Relaxed surfaces of W2TaMoTcO15 (P-1)

Miller indices refer to the conventional cell with roughly a = 5.3 Å, b = 5.2 Å, c = 21.6 Å, alpha = 85.5°, beta = 96.7°, gamma = 90.3°. A slab's termination, or an adsorbate's site, needn't be the most stable one. Unless it was free, the lattice is the bulk crystal's, which may come from another functional.

A (001) slab (2 Mo, 30 O, 2 Ta, 2 Tc and 4 W atoms), relaxed in r2SCAN:
40
Lattice="5.2146 0 0 -0.057 5.3321 0 0 0 35.0705" pbc="T T F"
O 0.479 2.054 7.442
O 3.527 3.429 8.368
Tc 4.905 2.586 8.817
O 4.493 1.237 9.804
O 0.772 3.649 9.789
O 2.483 0.128 11.408
O 2.867 2.697 11.506
Ta 1.471 3.884 11.632
O 4.962 5.011 12.029
Mo 4.022 1.157 12.106
O 0.167 2.32 12.124
O 1.639 3.968 13.685
O 3.527 1.187 13.796
O 5.028 2.764 15.338
O 0.154 0.132 15.388
W 1.133 3.996 15.393
W 3.76 1.291 15.876
O 2.412 2.476 15.888
O 2.704 5.104 15.944
O 0.896 3.964 17.496
O 4.261 1.368 17.574
O 2.454 0.228 19.127
O 2.746 2.856 19.183
W 1.397 4.041 19.194
W 4.024 1.337 19.678
O 0.13 2.568 19.733
O 5.004 5.2 19.682
O 1.63 4.145 21.274
O 3.519 1.364 21.386
O 4.991 3.012 22.947
O 0.196 0.321 23.041
Mo 1.135 4.175 22.965
Ta 3.686 1.449 23.438
O 2.291 2.635 23.564
O 2.674 5.204 23.663
O 4.385 1.683 25.281
O 0.664 4.095 25.267
Tc 0.253 2.746 26.254
O 1.631 1.903 26.702
O 4.679 3.278 27.629

A (-111) slab (6 Mo, 90 O, 6 Ta, 6 Tc and 12 W atoms), relaxed in r2SCAN with the first 50 atoms held:
120
Lattice="7.4184 0 0 2.9429 20.7126 0 0 0 26.434" pbc="T T F"
O 4.071 11.397 11.196
O 6.203 15.079 11.237
O 3.078 14.554 11.321
O 6.768 18.437 11.289
O 10.029 18.94 11.299
O 7.583 1.515 11.389
O 3.426 2.019 11.399
O 7.115 5.902 11.367
O 3.991 5.376 11.451
O 6.123 9.059 11.492
O 1.818 9.915 12.733
Tc 4.419 11.806 12.786
O 5.93 12.78 12.847
O 8.386 14.403 12.831
O 2.454 16.791 12.923
O 5.495 1.405 13.006
O 1.841 5.223 13.025
O 3.228 7.538 12.986
O 4.632 18.329 12.963
O 6.246 20.489 12.976
O 7.051 3.665 13.055
W 6.435 18.382 13.054
W 2.693 18.865 13.091
Mo 3.623 5.239 13.192
Ta 7.231 5.713 13.189
Ta 6.588 14.614 13.245
Mo 2.778 15.089 13.242
W 3.708 1.462 13.343
W 7.384 1.945 13.38
O 3.173 12.789 13.448
O 4.56 15.105 13.409
O 6.769 16.663 13.379
O 8.324 18.923 13.428
O 1.769 1.999 13.471
O 3.947 3.537 13.511
O 3.098 20.551 13.458
O 5.433 5.924 13.603
O 7.889 7.547 13.587
Tc 1.982 8.522 13.648
O 4.583 10.412 13.701
O 7.697 11.268 14.942
O 2.41 14.951 14.983
O 2.975 18.308 15.035
O 6.236 18.812 15.045
O 3.79 1.387 15.135
O 7.051 1.891 15.145
O 3.323 5.773 15.113
O 6.704 14.426 15.067
O 7.617 5.248 15.197
O 2.33 8.931 15.238
O 8.256 11.396 7.083
O 3.099 18.549 7.415
O 6.349 18.952 7.411
O 7.731 5.611 7.584
O 3.48 6.134 7.561
Tc 8.304 12.206 8.537
O 2.321 13.263 8.601
O 6.912 13.277 8.696
O 5.651 9.95 8.963
O 4.728 14.657 8.965
O 10.067 20.695 9.049
O 3.456 3.635 9.1
O 6.251 16.861 9.11
O 8.408 18.534 9.148
W 2.866 18.717 9.08
W 6.541 18.966 9.09
O 1.86 1.506 9.167
O 5.635 5.297 9.228
Mo 7.462 5.445 9.221
Ta 3.672 5.723 9.22
O 7.073 7.588 9.276
O 3.899 0.048 9.363
O 7.633 3.499 9.374
O 8.317 15.231 9.448
O 5.534 2.007 9.502
Mo 6.469 15.19 9.532
O 3.08 16.833 9.504
Ta 2.912 14.981 9.594
O 4.711 19.005 9.575
W 7.488 1.688 9.66
W 3.694 1.963 9.676
O 1.797 5.795 9.801
O 4.309 7.607 9.826
O 8.348 11.112 9.797
Tc 5.791 8.573 9.914
Tc 8.028 11.755 16.52
O 5.471 9.215 16.637
O 2.092 12.721 16.608
O 4.604 14.533 16.633
Ta 3.488 5.347 16.84
W 2.707 18.365 16.758
W 6.332 18.64 16.774
O 1.69 1.322 16.859
O 3.321 3.495 16.93
Mo 7.35 5.138 16.902
O 8.286 18.32 16.932
O 5.502 5.096 16.986
O 6.187 16.828 17.06
O 9.92 20.28 17.071
O 6.746 12.74 17.158
Ta 2.729 14.604 17.214
Mo 6.358 14.883 17.213
O 8.185 15.03 17.206
W 7.279 1.361 17.344
O 5.411 1.794 17.286
O 7.568 3.466 17.324
O 2.945 16.693 17.334
O 4.541 18.821 17.267
W 3.535 1.61 17.354
O 6.695 20.345 17.385
O 1.673 5.67 17.469
O 8.168 10.377 17.471
O 6.907 7.05 17.738
O 4.08 7.064 17.833
Tc 5.515 8.121 17.897
O 2.921 14.194 18.873
O 6.088 14.717 18.85
O 7.471 1.376 19.023
O 3.302 1.778 19.019
O 5.563 8.931 19.351

A (-212) slab (10 Mo, 150 O, 10 Ta, 10 Tc and 20 W atoms), relaxed in r2SCAN with the first 102 atoms held:
200
Lattice="11.6626 0 0 2.5588 20.7635 0 0 0 29.5887" pbc="T T F"
O 2.779 20.596 11.684
W 0.703 1.512 11.978
Mo 12.195 5.288 12.034
O 11.729 7.583 12.071
O 12.933 18.398 12.09
O 0.96 3.584 12.154
O 6.949 9.048 12.176
O 6.876 15.074 12.182
O 7.392 18.44 12.204
O 10.454 5.234 12.447
O 10.287 9.932 12.391
O 1.548 10.46 12.444
O 13.043 15.158 12.388
O 4.443 1.952 12.631
O 10.564 1.994 12.745
O 4.958 5.318 12.653
O 4.885 11.344 12.659
O 10.874 16.809 12.681
O 11.768 12.809 12.764
Mo 11.302 15.104 12.801
W 11.131 18.88 12.857
O 9.463 14.391 12.96
O 8.389 3.621 13.112
Tc 10.751 8.508 13.141
W 8.828 1.899 13.234
O 3.951 14.468 13.24
O 11.614 20.56 13.151
Ta 8.58 5.667 13.274
O 6.925 1.327 13.461
O 9.311 7.499 13.523
O 1.357 1.368 13.643
O 3.452 18.838 13.569
O 7.161 12.707 13.689
O 9.547 18.88 13.751
Ta 7.892 14.54 13.938
O 0.859 5.738 13.972
W 7.644 18.307 13.978
Tc 5.721 11.698 14.071
O 8.083 16.585 14.1
O 7.417 20.41 14.06
O 7.009 5.816 14.252
W 5.341 1.326 14.355
Mo 5.17 5.102 14.411
O 4.704 7.397 14.448
O 5.598 3.398 14.531
O 5.908 18.212 14.467
O 11.586 8.863 14.553
O 11.514 14.888 14.559
O 12.029 18.254 14.581
O 3.429 5.048 14.824
O 3.262 9.747 14.768
O 6.185 10.274 14.821
O 6.018 14.972 14.765
O 9.08 1.767 15.008
O 9.596 5.132 15.029
O 9.523 11.158 15.036
O 3.539 1.808 15.122
O 4.743 12.623 15.141
O 3.849 16.623 15.057
Mo 4.277 14.918 15.178
W 4.106 18.695 15.234
O 2.439 14.205 15.337
O 1.364 3.436 15.489
Tc 3.726 8.323 15.518
O 4.589 20.374 15.528
W 1.803 1.713 15.611
O 8.589 14.282 15.617
Ta 1.555 5.481 15.651
O 11.563 1.141 15.838
O 2.286 7.313 15.9
O 8.09 18.653 15.945
O 5.995 1.182 16.02
O 11.798 12.521 16.066
O 2.522 18.694 16.128
O 5.496 5.553 16.349
Ta 12.53 14.354 16.315
Tc 10.358 11.512 16.448
W 12.282 18.121 16.355
O 12.054 20.224 16.437
O 12.721 16.399 16.477
O 11.646 5.63 16.629
W 9.978 1.14 16.732
Mo 9.807 4.916 16.788
O 9.342 7.212 16.825
O 10.545 18.027 16.844
O 10.236 3.212 16.908
O 4.562 8.677 16.93
O 4.489 14.703 16.936
O 5.004 18.068 16.958
O 7.9 9.561 17.145
O 10.656 14.787 17.142
O 8.067 4.863 17.2
O 10.823 10.088 17.198
O 2.056 1.581 17.385
O 2.571 4.946 17.406
O 2.498 10.972 17.413
O 8.487 16.437 17.434
O 8.177 1.623 17.499
O 9.381 12.437 17.518
Mo 8.915 14.733 17.555
W 8.744 18.509 17.61
O 9.227 20.189 17.905
O 7.207 11.756 8.006
O 10.718 15.123 8.04
O 10.404 18.726 8.078
O 8.291 1.747 8.435
O 8.085 5.584 8.442
O 5.197 19.339 8.852
O 7.749 18.671 9.208
O 2.868 6.304 9.288
O 9.319 13.019 9.376
O 7.714 15.098 9.363
Tc 7.854 12.024 9.525
Ta 9.834 14.98 9.5
W 9.551 18.688 9.531
O 5.493 5.467 9.656
O 7.011 7.664 9.747
O 5.432 2.091 9.85
O 2.636 18.68 9.779
O 9.388 20.667 9.773
W 7.387 1.654 9.858
Mo 7.241 5.376 9.872
O 5.585 10.07 9.993
O 9.608 16.909 9.971
O 7.407 3.601 10.222
O 8.295 10.567 10.234
W 6.156 19.111 10.216
O 11.828 11.462 10.311
O 6.042 16.969 10.324
O 12.008 5.514 10.369
O 4.642 14.59 10.364
O 6.751 12.938 10.511
Mo 6.363 15.253 10.517
O 4.069 0.06 10.638
O 3.598 3.778 10.735
Ta 3.716 5.914 10.727
O 2.084 1.602 10.772
Tc 6.069 8.668 10.786
W 3.981 2.059 10.929
O 11.054 14.671 10.899
O 4.637 7.682 11.163
O 2.409 12.972 11.199
O 10.56 19.023 11.156
O 8.497 1.482 11.279
W 2.952 18.467 11.428
O 7.923 5.959 11.539
O 3.306 16.644 11.473
O 4.812 18.953 11.478
Tc 12.699 11.863 11.675
Ta 3.164 14.735 11.676
O 2.358 6.005 12.006
O 7.089 14.015 17.583
Ta 6.283 5.286 17.913
Tc 8.41 8.157 17.914
O 13.187 14.062 18.05
O 4.635 1.068 18.111
O 6.141 3.376 18.115
W 6.495 1.554 18.161
O 12.612 18.538 18.31
O 10.55 0.997 18.433
O 7.038 7.049 18.389
O 4.81 12.338 18.425
O 10.055 5.349 18.69
W 5.466 17.961 18.66
Tc 3.378 11.352 18.802
O 7.363 18.419 18.816
Ta 5.731 14.107 18.862
O 5.849 16.242 18.854
O 5.379 19.961 18.951
Mo 3.084 4.768 19.071
O 2.696 7.083 19.078
O 4.805 5.431 19.224
O 9.102 14.507 19.22
O 3.405 3.052 19.265
O 9.282 8.558 19.278
W 3.291 0.909 19.372
O 12.815 9.453 19.355
O 2.04 16.419 19.366
O 11.502 3.112 19.618
O 3.862 9.951 19.596
Mo 2.206 14.645 19.717
O 4.015 17.929 19.739
W 13.723 18.367 19.731
O 6.811 1.341 19.81
O 2.436 12.356 19.842
O 2.618 20.117 19.816
O 3.954 14.553 19.933
W 11.558 1.332 20.058
Ta 11.276 5.04 20.089
Tc 1.593 7.997 20.064
O 1.733 4.922 20.226
O 11.791 7.002 20.213
O 6.579 13.716 20.301
O 1.698 1.35 20.38
O 4.25 0.681 20.737
O 13.025 14.437 21.147
O 12.818 18.274 21.154
O 10.705 1.294 21.511
O 10.392 4.897 21.549
O 2.241 8.264 21.583

A (110) slab (6 Mo, 90 O, 6 Ta, 6 Tc and 12 W atoms), relaxed in r2SCAN with the first 56 atoms held:
120
Lattice="7.4981 0 0 -3.0568 20.7152 0 0 0 29.5723" pbc="T T F"
O 0.553 11.489 11.948
O 1.784 7.72 11.971
Tc -1.014 11.937 12.348
O 5.525 10.57 12.482
O -1.52 15.247 12.626
O 2.785 14.523 12.703
O -0.963 18.45 12.807
O 2.341 19.059 12.823
O 5.932 1.516 13.044
O 1.738 2.125 13.06
O 2.295 5.328 13.241
O 5.488 6.052 13.163
O 2.748 10.005 13.385
Tc 1.789 8.638 13.518
O 0.222 9.087 13.918
O -1.008 12.856 13.895
O 0.686 15.088 14.215
O 2.807 16.854 14.278
Mo 2.438 15.153 14.547
O 4.507 18.941 14.476
O -0.866 20.547 14.499
Ta -1.329 14.675 14.63
W -1.012 18.438 14.612
W 2.716 18.923 14.598
O 3.846 2.014 14.667
O 5.995 3.716 14.683
O 2.445 7.587 14.711
O 0.262 5.891 14.79
O 4.345 14.544 14.782
Ta 5.935 5.76 14.942
O 2.162 12.849 14.861
O -1.388 16.719 14.889
O 0.761 18.421 14.905
W 1.891 1.512 14.975
W 5.619 1.997 14.96
Mo 2.169 5.282 15.026
O 0.1 1.494 15.096
O 2.416 20.604 15.073
O 1.8 3.581 15.294
O 3.921 5.348 15.357
O 5.615 7.58 15.677
O 4.385 11.349 15.654
Tc 2.818 11.797 16.054
O 1.859 10.43 16.188
O 2.311 15.107 16.331
O -0.881 14.383 16.409
O 2.869 18.31 16.512
O -1.325 18.919 16.528
O 2.266 1.376 16.75
O 5.57 1.985 16.766
O 6.127 5.188 16.947
O 1.822 5.912 16.869
O -0.918 9.865 17.09
Tc 5.621 8.498 17.224
O 4.054 8.947 17.624
O 2.823 12.716 17.601
O 2.708 11.736 7.477
O 4.987 13.066 8.237
Tc 3.622 12.244 8.788
O 2.752 18.646 8.946
O -1.429 19.038 8.931
O 1.609 6.339 9.51
O 4.09 10.913 9.7
O 2.603 13.385 9.822
O 5.895 6.69 10.205
O 4.465 15.092 10.35
O 5.623 0.09 10.571
O -1.127 16.952 10.561
W 2.527 18.759 10.616
W -1.261 19.049 10.611
O 1.958 3.68 10.69
O 0.514 14.812 10.696
O 0.672 18.868 10.685
O 5.623 3.528 10.815
O 1.907 0.138 10.899
O 0.101 1.826 10.889
Mo -1.315 15.265 10.918
O 2.474 16.844 10.935
Ta 2.484 14.958 10.958
Ta 1.825 5.787 11.123
O -1.607 13.02 11.128
O 4.425 18.833 11.086
O 3.816 5.463 11.158
W 5.826 1.748 11.291
O 3.812 1.812 11.294
W 2.017 2.036 11.336
Mo 5.649 5.479 11.314
O 0.004 5.222 11.638
O 4.602 15.213 17.934
W 2.59 18.4 18.236
Mo -1.042 14.957 18.259
O 0.795 18.623 18.278
W -1.219 18.687 18.281
O 6.214 7.415 18.445
Ta 2.782 14.648 18.449
O 0.791 14.972 18.414
O 0.181 1.602 18.486
O 2.133 3.591 18.638
Ta 2.123 5.477 18.614
Mo 5.922 5.17 18.655
O 4.506 18.609 18.683
O 2.7 20.297 18.673
O -1.017 16.907 18.757
O 3.935 1.568 18.887
O 4.093 5.623 18.877
O 2.649 16.756 18.883
W 5.868 1.386 18.961
W 2.08 1.676 18.956
O 5.734 3.483 19.012
O -1.016 20.345 19.001
O 0.142 5.343 19.222
O -1.288 13.745 19.367
O 2.004 7.05 19.751
O 0.516 9.522 19.872
O 2.998 14.096 20.062
O 6.035 1.398 20.641
O 1.854 1.789 20.626
Tc 0.985 8.192 20.784
O -0.38 7.369 21.335
O 1.898 8.699 22.095

A (110) slab (10 Mo, 150 O, 10 Ta, 10 Tc and 20 W atoms), relaxed in r2SCAN with the first 56 atoms held:
200
Lattice="7.4981 0 0 -3.0568 20.7152 0 0 0 36.9835" pbc="T T F"
O 5.615 7.58 15.677
O 4.385 11.349 15.654
Tc 2.818 11.797 16.054
O 1.859 10.43 16.188
O 2.311 15.107 16.331
O -0.881 14.383 16.409
O 2.869 18.31 16.512
O -1.325 18.919 16.528
O 2.266 1.376 16.75
O 5.57 1.985 16.766
O 6.127 5.188 16.947
O 1.822 5.912 16.869
O -0.918 9.865 17.09
Tc 5.621 8.498 17.224
O 4.054 8.947 17.624
O 2.823 12.716 17.601
O 4.517 14.948 17.92
O -0.859 16.714 17.984
O 0.841 18.801 18.181
O 2.966 20.407 18.205
Ta 2.503 14.536 18.336
Mo -1.229 15.013 18.252
W 2.82 18.298 18.318
W -0.95 18.783 18.303
O 0.18 1.874 18.373
O 2.328 3.576 18.388
O 6.276 7.447 18.417
O 4.094 5.752 18.496
O 0.679 14.404 18.487
Ta 2.269 5.62 18.648
O -1.504 12.709 18.567
O 2.444 16.579 18.595
O 4.593 18.281 18.611
W 5.722 1.372 18.68
W 1.953 1.857 18.666
Mo 6.001 5.142 18.731
O 3.932 1.354 18.802
O -1.25 20.464 18.779
O 5.632 3.441 19
O 0.255 5.208 19.063
O 1.949 7.44 19.382
O 0.718 11.209 19.36
Tc -0.848 11.657 19.759
O 5.691 10.29 19.893
O -1.355 14.967 20.037
O 2.951 14.243 20.114
O -0.797 18.17 20.218
O 2.507 18.779 20.234
O 6.098 1.236 20.455
O 1.904 1.845 20.471
O 5.654 5.772 20.575
O 2.461 5.048 20.652
O 2.914 9.725 20.796
Tc 1.955 8.358 20.93
O 0.388 8.807 21.329
O -0.843 12.576 21.307
O 2.605 11.588 7.502
O 4.902 12.985 8.064
Tc 3.535 12.258 8.726
O 2.699 18.793 8.697
O -1.316 19.175 8.696
O 1.72 6.025 9.302
O 2.532 13.527 9.614
O 4.005 11.057 9.804
O 4.538 15.043 10.274
O 5.884 6.874 10.404
O -1.249 17.062 10.419
W 2.548 18.871 10.371
W -1.221 19.062 10.372
O 5.511 0.145 10.457
O 2.038 3.438 10.497
O 0.541 15.068 10.542
O 0.699 18.808 10.561
O 5.647 3.43 10.658
O 2.651 16.973 10.715
O 2.093 0.134 10.804
Ta 2.508 15.082 10.783
O 4.456 19.032 10.815
O 0.159 1.666 10.909
Ta 1.909 5.471 10.911
Mo -1.288 15.354 10.881
O -1.301 13.17 11.046
O 3.886 5.273 11.084
W 5.9 1.764 11.264
Mo 5.705 5.506 11.33
W 2.096 1.924 11.418
O 0.022 5.047 11.428
O 3.86 1.81 11.626
O 1.89 7.33 11.782
O 0.817 11.692 12.116
O 5.787 10.692 12.279
Tc -0.8 12.084 12.316
O 2.687 14.627 12.506
O -1.459 15.424 12.585
O -1.012 18.538 12.733
O 2.452 19.073 12.738
O 6.057 1.677 13.032
O 2.869 9.707 13.021
O 1.618 2.21 13.1
O 5.552 6.041 13.107
O 2.222 5.086 13.237
Tc 1.868 8.378 13.218
O 0.301 8.904 13.522
O -1.046 12.976 13.84
O 0.7 15.033 14.186
O 2.768 16.837 14.271
W -1.036 18.544 14.48
O 4.5 18.926 14.485
W 2.681 18.957 14.469
O -0.896 20.59 14.473
O 3.827 2.033 14.637
O 2.447 7.442 14.556
O 4.344 14.599 14.641
Mo 2.469 15.148 14.569
O 5.986 3.723 14.704
Ta -1.277 14.817 14.679
O 0.251 5.867 14.794
O 2.192 12.853 14.84
O 0.762 18.497 14.807
O -1.348 16.756 14.853
W 1.848 1.555 15.025
W 5.583 1.983 14.984
Mo 2.177 5.248 14.964
Ta 5.943 5.725 14.975
O 2.418 20.663 14.967
O 0.076 1.493 15.152
O 3.937 5.343 15.308
O 1.791 3.553 15.376
O 2.982 16.602 21.607
O 0.836 14.813 21.676
O 4.697 18.662 21.832
Ta -1.171 14.431 22.009
Mo 2.596 14.908 22.019
W -0.811 18.172 22
W 2.925 18.601 21.958
O -0.702 20.207 22.016
O 6.121 3.399 22.131
O 2.58 7.302 22.143
O 4.01 1.659 22.177
O 4.521 14.288 22.189
Ta 6.05 5.338 22.305
O 0.428 5.556 22.343
O -1.214 16.432 22.279
O 0.946 18.122 22.346
Mo 2.304 5.008 22.415
O 2.326 12.713 22.428
O 0.272 1.23 22.499
W 2.091 1.199 22.514
W 5.809 1.612 22.504
O 2.611 20.281 22.51
O 2.005 3.318 22.712
O 4.072 5.123 22.797
O 5.819 7.18 23.143
O 4.471 11.252 23.462
O 2.55 15.069 23.746
Tc 2.904 11.778 23.766
O -0.78 14.115 23.877
O 3.154 17.945 23.884
O 1.903 10.448 23.962
O -1.285 18.478 23.951
O 2.32 1.082 24.246
O 5.785 1.618 24.25
O 6.232 4.732 24.399
O 2.085 5.529 24.478
Tc 5.572 8.072 24.667
O -1.014 9.464 24.704
O 3.956 8.463 24.868
O 2.882 12.825 25.201
O 0.912 18.345 25.357
O 4.75 15.108 25.555
W 2.677 18.231 25.566
Mo -0.932 14.649 25.654
W -1.127 18.391 25.72
O 6.074 6.985 25.938
O 0.886 14.883 25.9
Mo 6.061 4.801 26.102
Ta 2.864 14.685 26.073
O 4.614 18.49 26.075
O 0.317 1.123 26.169
Ta 2.264 5.074 26.2
O 2.679 20.021 26.179
O 2.121 3.182 26.269
O -0.874 16.725 26.325
O 4.074 1.347 26.422
O 4.231 5.087 26.441
O 2.734 16.717 26.487
O -0.739 20.01 26.526
W 5.993 1.094 26.612
W 2.224 1.284 26.613
O 6.021 3.093 26.565
O -1.112 13.282 26.58
O 0.235 5.112 26.709
O 0.767 9.098 27.18
O 2.241 6.628 27.37
O 3.052 14.13 27.681
O 6.089 0.98 28.288
O 2.074 1.362 28.287
Tc 1.237 7.897 28.258
O -0.129 7.17 28.92
O 2.168 8.567 29.481

A (10-1) slab (4 Mo, 60 O, 4 Ta, 4 Tc and 8 W atoms), relaxed in r2SCAN with the first 36 atoms held:
80
Lattice="5.2146 0 0 -1.5361 20.8641 0 0 0 26.3717" pbc="T T F"
O -0.253 4.835 10.912
O 2.793 12.299 11.248
Ta 2.095 14.161 11.24
O 0.023 10.844 11.288
O 2.427 5.396 11.432
O 1.924 16.208 11.412
W 2.432 17.905 11.599
O 2.671 19.987 11.893
W 3.703 0.817 12.03
O 3.468 2.893 12.185
Tc 3.864 11.197 12.184
Mo 3.964 4.573 12.368
O 0.701 13.888 12.403
O 3.058 9.778 12.561
O 4.443 6.835 12.74
O 3.749 17.695 12.816
O 3.4 14.458 12.85
O 2.357 0.655 13.206
O 1.15 18.209 13.166
O 0.107 4.406 13.521
O 4.973 1.169 13.556
O 4.279 12.029 13.631
O 0.449 9.086 13.81
O 2.806 4.976 13.969
Mo -0.457 14.291 14.004
Tc -0.357 7.667 14.187
O 0.04 15.971 14.186
W -0.196 18.047 14.342
O -0.7 19.741 14.479
W 1.076 0.959 14.773
O 1.081 13.469 14.94
O 1.583 2.657 14.96
Ta 1.413 4.703 15.131
O 0.714 6.565 15.124
O 3.484 8.021 15.084
O 3.76 14.029 15.459
O 3.921 7.753 7.165
O -0.782 14.229 7.378
O 1.357 18.768 8.011
O 4.894 1.667 8.345
O -0.302 16.826 8.452
O 0.315 9.386 8.61
O 3.162 5.397 8.742
Tc -0.554 7.946 8.658
Mo -0.333 15.031 8.773
O 0.665 6.622 9.018
O -0.517 20.427 8.977
W 0.022 18.698 9.061
O 1.604 3.207 9.39
W 0.939 1.523 9.478
O 1.172 14.279 9.499
Ta 1.74 5.182 9.71
O 3.499 8.102 9.878
O 3.694 14.731 10.027
O 3.39 18.13 10.105
O 2.742 0.919 10.505
O 0.785 18.575 10.648
O 0.118 1.484 11.039
O 3.39 17.38 15.333
O 2.722 0.289 15.724
O 0.765 17.945 15.867
O 0.117 0.734 16.267
O -0.186 4.133 16.345
O 0.008 10.762 16.494
Ta 1.768 13.682 16.662
O 2.335 4.585 16.873
W 2.568 17.341 16.894
O 1.903 15.658 16.982
W 3.485 0.166 17.311
O 2.843 12.242 17.353
O 2.489 19.301 17.394
Mo 3.84 3.833 17.598
O 0.346 13.467 17.63
Tc 4.062 10.918 17.713
O 3.192 9.479 17.762
O 3.81 2.039 17.919
O 3.828 17.197 18.026
O 2.151 0.096 18.361
O 4.289 4.635 18.994
O -0.414 11.112 19.206

A (100) slab (4 Mo, 60 O, 4 Ta, 4 Tc and 8 W atoms), relaxed in r2SCAN with the first 38 atoms held:
80
Lattice="5.2146 0 0 -1.5931 20.8788 0 0 0 27.5425" pbc="T T F"
O 3.749 19.034 11.32
O 1.15 19.621 11.528
Ta 1.47 6.358 11.565
O 0.023 12.019 11.578
O 1.64 4.334 11.918
O 0.701 15.247 11.885
W 1.133 2.645 12.167
O 3.4 15.912 12.173
O 0.894 0.556 12.41
Tc 3.864 12.589 12.355
O -0.253 6.112 12.737
W -0.196 19.762 12.707
O 2.427 6.786 13.098
O 3.058 11.311 13.079
O 0.04 17.714 13.082
O 2.702 2.242 13.34
Mo -0.457 16.043 13.331
O -0.936 13.76 13.544
O 0.095 2.842 13.62
O 3.412 19.427 13.922
O 4.443 8.51 13.998
Mo 3.964 6.227 14.211
O 0.806 20.028 14.202
O 1.081 15.484 14.445
O 3.468 4.556 14.46
O 0.449 10.959 14.463
W 3.703 2.508 14.836
O 3.76 16.158 14.806
O 4.207 0.835 15.133
Tc -0.357 9.681 15.188
O 0.107 6.358 15.369
W 2.374 19.625 15.376
O 1.867 17.935 15.625
O 2.806 7.023 15.658
O 2.357 2.649 16.015
O 3.484 10.251 15.965
Ta 2.038 15.912 15.978
O -0.242 3.236 16.223
O 3.925 5.685 7.541
O 3.492 1.969 7.984
O 3.47 18.859 8.603
O -0.573 7.93 8.751
O 1.366 14.727 9.137
Mo 4.05 5.594 9.209
O 0.749 10.297 9.255
O 3.537 3.952 9.618
W 3.649 1.878 9.672
O 3.988 0.088 9.812
O 0.512 5.652 9.861
Tc -0.168 9.087 9.943
W 2.561 18.981 10.035
O 1.934 17.287 10.202
O 2.931 6.552 10.353
O 2.092 1.918 10.551
O 3.645 9.727 10.609
Ta 2.016 15.271 10.646
O 4.97 2.483 10.963
O 0.778 8.133 11.178
O 2.891 13.494 11.156
O 0.617 8.776 16.387
O 2.729 14.137 16.365
O -1.462 19.787 16.58
Ta 1.491 6.999 16.897
O -0.137 12.543 16.933
O 1.416 20.352 16.992
O 0.577 15.718 17.19
O 1.574 4.983 17.341
W 0.947 3.289 17.508
Tc 3.676 13.183 17.599
O 1.113 1.303 17.73
O 2.996 16.618 17.681
O -0.029 18.318 17.925
W -0.141 20.392 17.87
O 2.759 11.973 18.288
Mo -0.543 16.676 18.333
O 2.141 7.543 18.405
O 4.08 14.34 18.791
O 0.038 3.411 18.94
O 0.015 20.301 19.559
O -0.418 16.585 20.002

A (1-10) slab (6 Mo, 90 O, 6 Ta, 6 Tc and 12 W atoms), relaxed in r2SCAN with the first 48 atoms held:
120
Lattice="7.4184 0 0 -0.85 20.9223 0 0 0 28.1397" pbc="T T F"
O 1.818 10.674 11.784
O 3.426 2.667 11.885
O 0.165 2.17 11.965
O 3.173 13.63 11.973
O 3.228 8.381 12.459
O 2.975 19.344 12.546
O 6.236 19.841 12.466
O 4.583 11.337 12.648
O 1.841 6.11 12.912
Tc 1.982 9.467 12.934
Ta -0.187 6.622 12.985
O 0.471 8.497 13.048
Mo 3.623 6.155 13.073
O 2.41 16.032 13.096
O 7.051 4.583 13.22
O 6.704 15.53 13.273
O 5.433 6.903 13.355
O 5.495 2.35 13.576
O 3.947 4.538 13.691
O 0.278 12.401 13.715
O 3.303 0.743 13.838
W -0.034 2.949 13.847
W 3.708 2.467 13.898
O 1.769 3.018 13.927
O 0.839 19.538 14.212
W 6.318 20.088 14.242
O 0.155 0.89 14.301
W 2.642 19.606 14.292
O 2.33 10.154 14.425
O 6.079 18.017 14.449
O 4.531 20.205 14.564
O 4.593 15.652 14.785
O 3.323 7.025 14.867
O 2.976 17.973 14.92
O 0.198 6.524 15.044
O 2.137 14.058 15.092
Mo 6.403 16.4 15.067
Tc 0.626 13.088 15.206
Ta 2.795 15.933 15.155
O 0.767 16.445 15.228
O 5.444 11.219 15.492
O 7.051 3.211 15.594
O 3.79 2.714 15.674
O 6.799 14.174 15.681
O 6.853 8.925 16.167
O 2.443 20.386 16.174
O 6.601 19.888 16.254
O 0.79 11.881 16.356
O 3.444 5.854 7.348
O 0.224 5.435 7.472
O 5.577 9.926 8.084
O -0.714 18.708 8.729
O 2.541 19.08 8.666
O 7.006 7.653 8.808
Mo -0.011 5.542 9.116
Ta 3.615 5.792 9.053
O 5.584 5.402 9.211
Tc 5.695 8.716 9.232
O 3.423 3.733 9.305
O 4.207 7.755 9.271
O 0.183 3.651 9.562
O 1.746 5.981 9.62
O 1.851 1.669 9.814
O 7.105 0.161 9.977
O 5.517 2.237 10.045
O 4.074 11.848 10.009
W 0.072 1.939 10.242
W 3.695 2.225 10.22
O 3.877 0.285 10.271
W 2.73 19.393 10.316
O 4.599 18.967 10.45
W 6.472 19.114 10.352
O 5.969 9.44 10.725
O 2.457 17.325 10.726
O 0.897 19.481 10.786
O 0.958 15.066 10.937
O 4.496 15.666 11.126
O 6.66 17.307 11.052
O 7.103 6.401 11.21
O 5.929 13.523 11.312
O 3.957 5.939 11.382
Mo 2.669 15.746 11.426
Tc 4.439 12.534 11.488
Ta 6.525 15.488 11.505
Ta 3.501 7.068 16.635
Mo -0.061 6.809 16.714
Tc 5.587 10.021 16.651
O 4.098 9.032 16.828
O 6.069 16.617 16.758
O 2.924 16.154 16.93
O 5.53 6.889 17.014
O 3.367 5.248 17.088
O 1.65 7.489 17.203
O 1.711 3.074 17.353
O 0.151 5.231 17.414
O 4.057 13.116 17.415
O 5.428 3.588 17.69
W -0.122 3.163 17.823
W 3.555 3.441 17.788
O 6.999 1.348 17.869
W 6.331 20.33 17.92
W 2.536 20.616 17.897
O 5.952 10.708 18.131
O 4.509 20.319 18.095
O 3.771 1.472 18.163
O 0.757 20.886 18.326
O 0.862 16.574 18.52
O 2.425 18.905 18.577
O 6.603 18.823 18.835
Tc 4.332 13.839 18.908
O 5.819 14.8 18.869
O 4.442 17.153 18.929
Mo 2.619 17.013 19.023
Ta 6.412 16.763 19.087
O 3.021 14.902 19.332
O 3.322 3.847 19.41
O 0.067 3.475 19.474
O 4.45 12.629 20.056
O 2.385 17.12 20.668
O 6.582 16.701 20.792
